Relaxed surfaces of Ba4Mn2SbTaFO11 (I41md)

Miller indices refer to the conventional cell with roughly a = 8.1 Å, c = 16.5 Å. A slab's termination, or an adsorbate's site, needn't be the most stable one. Unless it was free, the lattice is the bulk crystal's, which may come from another functional.

A (101) slab (16 Ba, 4 F, 8 Mn, 44 O, 4 Sb and 4 Ta atoms, net moment 1.5 μB), relaxed in r2SCAN with the first 36 atoms held:
80
Lattice="8.1193 0 0 -4.0596 9.2773 0 0 0 30.4013" pbc="T T F"
O 4.06 1.144 12.438
O 0 1.284 12.475
Mn 4.06 5.699 12.459
O -1.974 5.758 12.488
Ta 0 5.82 12.518
O 1.974 5.758 12.488
O 0 7.533 13.352
Ba 2.099 3.036 13.509
Ba 6.02 3.036 13.509
F 4.06 7.745 13.455
O 4.06 4.97 14.249
Mn 4.06 0.172 14.285
O 2.132 0.287 14.34
O 5.987 0.287 14.34
O 0 4.942 14.329
Mn 0 0.453 14.421
Ba -2.109 6.851 15.201
Ba 2.109 6.851 15.201
F 4.06 2.218 15.28
O 0 2.314 15.327
Sb 0 4.086 16.189
O 1.946 4.11 16.201
O 6.173 4.11 16.201
Mn 4.06 4.204 16.247
O 0 8.596 16.189
O 4.06 8.711 16.276
Ba 2.099 1.328 17.017
Ba 6.02 1.328 17.017
O 0 5.91 17.077
O 4.06 6.065 17.152
O 0 3.15 18.011
O -2.012 7.796 17.995
Ta 0 7.794 17.994
O 2.012 7.796 17.995
Sb 4.06 7.837 18.015
O 4.06 3.104 18.083
Ba 1.968 1.251 8.122
O 0.013 6.009 8.071
F 4.09 6.118 8.148
O -1.96 7.938 8.799
O 3.858 2.896 8.938
O 0.163 2.97 8.99
Sb 0.037 7.661 8.99
O 2.018 7.742 9.043
Mn 4.033 7.758 9.151
Ba -2.009 4.827 9.362
Ba 2.099 4.951 9.586
O 4.038 0.21 9.79
O 0.08 0.257 9.861
Sb 0 2.123 10.701
Ta 4.102 2.134 10.658
O 6.094 2.141 10.712
O -0.052 6.754 10.74
O 2.044 2.005 10.764
O 4.093 6.703 10.825
O 4.05 3.814 11.545
O 0.015 3.95 11.607
Ba -2.066 8.613 11.714
Ba 2.082 8.641 11.691
O 4.059 0.232 18.807
O 0.031 0.371 18.859
Ba 2.078 4.975 18.939
Ba -2.102 4.922 19.019
Mn 4.036 2.12 19.746
O 6.134 2.112 19.748
O 0.042 6.905 19.746
O 2.004 2.275 19.756
O 4.003 7.041 19.811
Ta -0.047 2.211 19.91
O 0.039 3.95 20.727
Ba -1.993 8.73 20.747
F 4.058 4.151 20.771
Ba 1.927 8.89 20.856
O 3.91 1.274 21.415
O 0.139 1.213 21.503
Mn -0.039 5.847 21.535
Mn 4.088 6.064 21.649
O -2.046 6.231 21.706
O 2.068 5.857 21.849
Ba 2.176 3.089 22.274

A (110) slab (16 Ba, 4 F, 8 Mn, 44 O, 4 Sb and 4 Ta atoms), relaxed in r2SCAN:
80
Lattice="10.1266 0 0 -3.6168 9.4587 0 0 0 27.2573" pbc="T T F"
O 7.66 3.46 8.019
O 0.759 1.029 8.149
O 5.829 1.025 8.213
O 2.418 3.57 8.154
Ba 5.001 3.338 8.716
Ba 8.35 1.047 8.973
F 3.569 7.856 9.03
Ta 1.615 2.259 9.221
O 6.876 5.899 9.215
O 3.269 1.171 9.406
Sb 8.342 4.534 9.39
Ba 1.742 5.785 9.357
Ba -1.846 8.349 9.428
Mn 4.957 0.237 9.519
O -0.078 3.433 9.533
Mn 5.245 6.897 9.578
O -0.802 5.888 10.374
O 0.763 8.204 10.505
O 4.195 5.644 10.706
O 5.858 8.351 10.762
O 0.928 1.156 10.91
O 5.956 1.179 10.937
O 2.503 3.432 10.893
O 7.504 3.62 10.897
O 1.798 5.814 12.123
Mn 0.074 6.95 12.112
F -1.723 8.141 12.135
Ba 3.266 8.246 12.051
Mn 0.013 0.07 12.198
O 8.357 1.311 12.238
Sb 3.387 4.614 12.187
Ba 3.312 1.117 12.253
Ta 6.764 2.346 12.278
Ba 0.077 3.438 12.308
O 5.056 3.498 12.336
Ba 6.794 5.928 12.259
O 4.219 5.928 13.519
O -0.939 5.784 13.59
O 0.827 8.322 13.566
O 5.712 8.273 13.572
O 0.869 1.054 13.669
O 6.028 1.199 13.741
O 7.521 3.544 13.688
O 2.635 3.592 13.693
Ba -1.731 8.167 14.95
O 3.248 8.227 14.924
Ba 8.603 1.199 14.999
Ba 1.504 5.847 15.005
O 6.549 6.04 15.021
Ta 4.956 7.075 14.981
O 3.606 1.085 15.136
Mn 1.883 2.221 15.146
F 0.085 3.412 15.124
Mn -1.796 4.799 15.06
Sb 1.579 9.343 15.072
Ba 5.074 3.516 15.207
O -0.881 5.886 16.349
O 4.148 5.909 16.323
O 0.695 8.162 16.366
O 5.696 8.349 16.362
O 7.666 3.622 16.497
O 6.004 0.915 16.554
O 2.571 3.475 16.754
O 1.006 1.159 16.884
Mn 7.053 2.167 17.68
Mn 3.149 4.967 17.739
O -1.886 8.163 17.726
Ba -0.037 3.62 17.831
Ba 3.55 1.056 17.901
O 1.46 5.901 17.852
Sb 6.534 9.264 17.869
O 8.685 1.17 18.043
Ta -0.194 6.989 18.037
F 5.377 3.127 18.23
Ba 6.542 5.776 18.283
Ba 3.193 8.068 18.54
O 4.021 5.754 19.045
O -1.049 5.759 19.109
O 0.611 8.299 19.104
O 5.851 8.19 19.24

A (101) slab (16 Ba, 4 F, 8 Mn, 44 O, 4 Sb and 4 Ta atoms, net moment 1.5 μB), relaxed in r2SCAN with the first 40 atoms held:
80
Lattice="8.1193 0 0 -4.0596 9.2773 0 0 0 31.2748" pbc="T T F"
O 2.048 2.072 12.44
Ta 4.06 2.069 12.439
O 6.072 2.072 12.44
Sb 0 2.112 12.459
O 0 6.703 12.456
O 4.06 6.657 12.528
O 4.06 3.783 13.273
O 0 3.936 13.347
Ba -2.109 8.567 13.42
Ba 2.109 8.567 13.42
O 4.06 1.144 14.183
O 0 1.284 14.22
Mn 4.06 5.699 14.205
O -1.974 5.758 14.234
O 1.974 5.758 14.234
Ta 0 5.82 14.264
O 0 7.533 15.098
F 4.06 7.745 15.201
Ba 2.099 3.036 15.254
Ba 6.02 3.036 15.254
Mn 4.06 0.172 16.03
O 4.06 4.97 15.994
O 2.132 0.287 16.086
O 5.987 0.287 16.086
O 0 4.942 16.074
Mn 0 0.453 16.167
Ba -2.109 6.851 16.946
Ba 2.109 6.851 16.946
F 4.06 2.218 17.026
O 0 2.314 17.073
Sb 0 4.086 17.935
O 1.946 4.11 17.946
O 6.173 4.11 17.946
O 0 8.596 17.934
Mn 4.06 4.204 17.992
O 4.06 8.711 18.022
Ba 2.099 1.328 18.763
Ba 6.02 1.328 18.763
O 0 5.91 18.823
O 4.06 6.065 18.898
F 0 2.137 8.133
O 2.02 3.832 8.88
O 6.1 3.832 8.88
Mn 0 3.988 8.896
Mn 4.06 4.026 8.885
Ba 1.967 1.296 9.701
Ba 6.152 1.296 9.701
O 0 5.615 9.837
F 4.06 5.898 9.813
Sb 0 7.602 10.481
O 4.06 2.827 10.593
O 0 2.917 10.727
O -2.164 7.74 10.695
O 2.164 7.74 10.695
Mn 4.06 7.682 10.873
Ba -2.065 4.938 11.431
Ba 2.065 4.938 11.431
O 0 0.321 11.493
O 4.06 0.255 11.572
O 0 3.186 19.687
O 4.06 3.343 19.684
O -2.012 7.787 19.727
O 2.012 7.787 19.727
Ta 0 7.804 19.777
Sb 4.06 7.83 19.795
O 4.06 0.328 20.423
O 0 0.376 20.55
Ba -2.016 5.019 20.802
Ba 2.016 5.019 20.802
Mn 4.06 2.127 21.439
O 2.036 2.231 21.387
O 6.084 2.231 21.387
O 0 7.042 21.503
O 4.06 6.993 21.553
Ta 0 2.324 21.675
O 0 4.033 22.302
Ba -2.009 8.993 22.512
Ba 2.009 8.993 22.512
O 4.06 1.249 22.967
O 0 1.185 23.147

A (112) slab (24 Ba, 6 F, 12 Mn, 66 O, 6 Sb and 6 Ta atoms), relaxed in r2SCAN with the first 44 atoms held:
120
Lattice="10.1266 0 0 0 11.4824 0 0 0 29.8848" pbc="T T F"
Mn 3.593 0 12.526
Mn 8.657 2.871 12.526
Sb 3.743 5.741 12.629
Sb 8.807 8.612 12.629
O 2.926 1.363 13.721
O 7.989 1.508 13.721
F 5.468 0 13.816
Ba 0.368 0.105 13.799
Ba 5.431 2.766 13.799
F 0.405 2.871 13.816
O 7.875 4.345 13.778
O 2.985 4.365 13.778
Ba 0.376 5.637 13.788
O 5.415 5.741 13.78
O 2.886 7.189 13.797
O 7.949 7.164 13.797
O 0.351 8.612 13.78
Ba 5.439 8.716 13.788
O 2.811 10.008 13.778
O 8.048 9.988 13.778
Ta 7.14 5.741 14.967
Ta 2.077 8.612 14.967
Mn 7.287 0 15.068
Mn 2.224 2.871 15.068
O 8.71 5.741 16.048
O 3.647 8.612 16.048
Ba 3.867 0.007 16.072
Ba 8.93 2.864 16.072
O 6.336 4.318 16.141
O 6.292 7.137 16.078
O 1.229 7.216 16.078
O 1.272 10.035 16.141
O 8.992 0 16.242
O 1.29 1.376 16.24
O 6.353 1.495 16.24
O 3.929 2.871 16.242
O 1.217 4.378 16.205
Ba 3.748 5.734 16.244
Ba 8.811 8.619 16.244
O 6.28 9.975 16.205
Mn 0.338 5.741 17.255
Mn 5.402 8.612 17.255
Sb 0.488 0 17.359
Sb 5.552 2.871 17.359
Sb 7.032 0.052 7.974
Sb 1.968 2.819 7.974
O 6.06 1.418 8.987
O 0.996 1.454 8.987
O 1.147 4.219 8.968
O 6.21 10.135 8.968
O 8.593 0.161 9.129
O 3.529 2.71 9.129
O 5.973 4.225 9.099
Ba 3.836 6.034 9.075
Ba 8.899 8.319 9.075
O 0.91 10.129 9.098
Ba 8.69 3.11 9.236
F 8.847 5.719 9.188
F 3.785 8.633 9.186
Ba 3.626 11.242 9.236
O 1.158 6.994 9.339
O 6.223 7.358 9.339
Ta 5.31 2.893 10.19
Ta 0.247 11.46 10.19
Mn 0.478 5.691 10.315
Mn 5.541 8.662 10.314
O 1.827 0.045 11.276
O 6.89 2.826 11.276
Ba 7.105 5.781 11.299
Ba 2.043 8.571 11.298
O 4.462 1.383 11.377
O 9.525 1.487 11.377
O 4.484 4.266 11.406
O 9.579 4.275 11.425
O 4.515 10.078 11.425
O 9.547 10.087 11.405
O 2.087 5.681 11.524
O 4.51 7.108 11.489
O 9.573 7.245 11.489
O 7.149 8.672 11.525
Ba 7.02 0.022 11.565
Ba 1.956 2.848 11.565
Ba 2.164 2.939 18.399
O 9.776 7.141 18.436
O 4.712 7.211 18.435
Ba 7.227 11.414 18.399
O 2.195 0 18.462
O 9.827 1.403 18.549
O 4.764 1.467 18.548
O 7.258 2.87 18.464
O 4.77 4.278 18.471
O 9.779 4.28 18.498
F 2.252 5.71 18.502
F 7.316 8.642 18.502
O 4.716 10.072 18.499
O 9.834 10.075 18.471
Ba 7.232 5.836 18.639
Ba 2.168 8.518 18.639
Ta 8.97 2.955 19.784
Mn 3.937 5.793 19.799
Mn 9 8.562 19.799
Ta 3.906 11.399 19.784
O 8.103 4.263 20.725
O 3.119 4.355 20.719
O 5.433 5.763 20.691
O 3.095 7.037 20.652
O 8.158 7.317 20.654
O 0.369 8.593 20.692
O 8.179 10.001 20.716
O 3.038 10.092 20.725
O 3.054 1.382 20.812
O 8.122 1.49 20.817
Ba 5.629 3.155 20.837
Ba 0.433 5.989 20.813
Ba 5.496 8.367 20.812
Ba 0.565 11.201 20.836
O 0.444 2.932 20.866
O 5.505 11.424 20.869
Mn 2.231 2.931 21.545
Mn 7.293 11.425 21.544

A (001) slab (16 Ba, 4 F, 8 Mn, 44 O, 4 Sb and 4 Ta atoms, net moment 0.5 μB), relaxed in r2SCAN with the first 36 atoms held:
80
Lattice="8.1193 0 0 0 8.1193 0 0 0 32.4838" pbc="T T F"
F 4.06 0 12.111
O 4.06 4.06 12.218
Mn 0 0 14.006
O 1.928 0 14.134
O 6.192 0 14.134
O 0 2.086 14.072
Ta 0 4.06 14.141
O 2.012 4.06 14.144
O 6.107 4.06 14.144
O 0 6.034 14.072
O 4.06 2.114 14.215
Sb 4.06 4.06 14.188
O 4.06 6.005 14.215
Mn 4.06 0 14.319
O 0 4.06 16.047
Ba 1.961 1.951 16.242
Ba 6.159 1.951 16.242
O 4.06 4.06 16.217
Ba 1.961 6.168 16.242
Ba 6.159 6.168 16.242
F 0 0 16.282
O 4.06 0 16.389
Mn 0 4.06 18.177
O 2.086 4.06 18.243
O 6.034 4.06 18.243
O 4.06 2.048 18.315
O 0 2.132 18.305
Ta 4.06 4.06 18.312
O 0 5.987 18.305
O 4.06 6.072 18.315
O 2.114 0 18.385
Sb 4.06 0 18.359
O 6.005 0 18.385
Mn 0 0 18.49
O 4.06 4.06 20.218
O 4.06 0 20.388
F 4.06 4.06 7.836
Ba 6.015 2.431 8.086
O 0 4.06 8.099
Ba 2.104 5.688 8.086
O 6.328 0.047 9.335
O 1.791 8.072 9.335
Mn 4.06 0 9.828
Ta 0 0 10.003
O 4.184 1.995 10.019
Sb 0 4.06 10.019
O 3.936 6.124 10.019
O 8.072 2.007 10.071
Mn 4.06 4.06 10.093
O 0.048 6.112 10.071
O 6.144 4.02 10.174
O 1.975 4.1 10.174
O 0 0 11.868
Ba 2.125 2.024 12.034
Ba 5.995 6.095 12.034
Ba 6.016 2.003 12.119
O 0 4.06 12.069
Ba 2.104 6.116 12.119
Ba 1.97 2.069 20.383
F 0 4.06 20.413
Ba 6.149 6.05 20.383
Ba 6.143 2.077 20.483
Ba 1.976 6.042 20.483
O 0 0 20.574
O 2.047 0.049 22.392
O 3.994 2.004 22.414
Mn 4.06 4.06 22.367
O 4.125 6.115 22.414
O 6.072 8.07 22.392
Sb 0 0 22.535
Ta 4.06 0 22.549
O 0.076 2.051 22.474
Mn 0 4.06 22.532
O 8.044 6.069 22.474
O 1.986 3.979 22.602
O 6.134 4.14 22.602
Ba 2.018 1.871 24.34
Ba 6.102 6.249 24.34
O 0 0 24.44
O 4.06 0 24.39
